Relaxed structures: Fm-3m Cu(100) on P21 HfZrO4(001) [ferroelectric hafnia (100)]

4 cells of Cu(100) on 1 of HfZrO4(001), with [01-1] along [100]; the film is strained by +0.2% and −0.2% in the plane and +0.0% along its normal. The learned potential PET-MAD placed the film on the substrate, for up to three pairs of terminations. DFT then relaxed up to 6 Å on each side of the interface, with the rest of the substrate held and the rest of the film rigid, and the same atoms of each slab alone.

The strained slab of Fm-3m Cu(100) alone (Cu28), relaxed in r2SCAN+rVV10:
28
Lattice="5.0394 0 0 0 5.0603 0 0 0 24" pbc="T T F"
Cu 2.473 2.046 6.719
Cu 4.991 2.047 6.72
Cu 2.471 4.577 6.72
Cu 4.99 4.579 6.72
Cu 1.211 0.782 8.447
Cu 3.731 0.783 8.447
Cu 1.212 3.312 8.446
Cu 3.732 3.313 8.447
Cu 2.471 2.048 10.23
Cu 4.991 2.048 10.23
Cu 2.471 4.577 10.23
Cu 4.991 4.578 10.23
Cu 1.212 0.782 12.001
Cu 3.732 0.782 12.001
Cu 1.212 3.312 12.001
Cu 3.732 3.312 12.001
Cu 2.472 2.048 13.754
Cu 4.992 2.048 13.754
Cu 2.472 4.578 13.754
Cu 4.992 4.578 13.754
Cu 1.211 0.781 15.531
Cu 3.731 0.781 15.531
Cu 1.211 3.311 15.531
Cu 3.731 3.311 15.531
Cu 2.472 2.046 17.248
Cu 4.992 2.046 17.248
Cu 2.472 4.576 17.248
Cu 4.992 4.576 17.248

The interface (Cu28Hf8O32Zr8), relaxed in r2SCAN+rVV10:
76
Lattice="5.0394 0 0 0 5.0603 0 0 0 46.08" pbc="T T F"
O 0.007 1.216 6.679
O 2.485 3.902 6.869
Hf 1.207 2.496 7.609
Hf 3.809 0.032 7.791
O 2.71 1.572 8.475
O 0.101 3.769 8.716
O 0.096 1.246 9.262
O 2.776 4.206 9.604
Zr 3.832 2.51 10.219
Zr 1.189 0.005 10.51
O 2.172 1.769 11.1
O 4.861 3.786 11.534
O 4.843 1.26 11.838
O 2.172 4.335 12.317
Hf 1.163 2.516 12.839
Hf 3.87 5.046 13.174
O 2.861 1.805 13.696
O 0.201 3.782 14.222
O 0.192 1.254 14.391
O 2.894 4.362 14.934
Zr 3.859 2.51 15.465
Zr 1.175 5.04 15.795
O 2.14 1.832 16.325
O 4.842 3.784 16.868
O 4.833 1.252 17.038
O 2.173 4.335 17.563
Hf 1.164 2.516 18.085
Hf 3.871 5.046 18.421
O 2.862 1.805 18.943
O 0.202 3.782 19.468
O 0.193 1.254 19.638
O 2.895 4.362 20.181
Zr 3.86 2.51 20.711
Zr 1.176 5.04 21.042
O 2.141 1.832 21.572
O 4.847 3.789 22.073
O 4.849 1.249 22.346
O 2.19 4.305 22.811
Hf 1.173 2.53 23.349
Hf 3.855 5.05 23.679
O 2.801 1.739 24.217
O 0.154 3.777 24.634
O 0.114 1.22 25.075
O 2.837 4.267 25.464
Zr 3.82 2.553 26.023
Zr 1.199 5.026 26.305
O 2.308 1.601 26.89
O 0.079 3.586 27.218
Cu 2.571 2.037 28.834
Cu 0.048 2.091 28.835
Cu 0.052 4.691 28.921
Cu 2.57 4.58 29.011
Cu 1.299 0.837 30.658
Cu 3.845 0.839 30.653
Cu 1.313 3.322 30.668
Cu 3.831 3.319 30.659
Cu 0.05 4.603 32.432
Cu 2.574 4.618 32.443
Cu 0.053 2.082 32.465
Cu 2.573 2.071 32.45
Cu 1.313 0.813 34.221
Cu 3.832 0.813 34.221
Cu 1.313 3.344 34.221
Cu 3.832 3.344 34.221
Cu 0.053 2.079 35.974
Cu 2.573 2.079 35.974
Cu 0.053 4.609 35.974
Cu 2.573 4.609 35.974
Cu 1.312 0.812 37.751
Cu 3.832 0.812 37.751
Cu 1.312 3.342 37.751
Cu 3.832 3.342 37.751
Cu 0.053 2.077 39.468
Cu 2.573 2.077 39.468
Cu 0.053 4.607 39.468
Cu 2.573 4.607 39.468
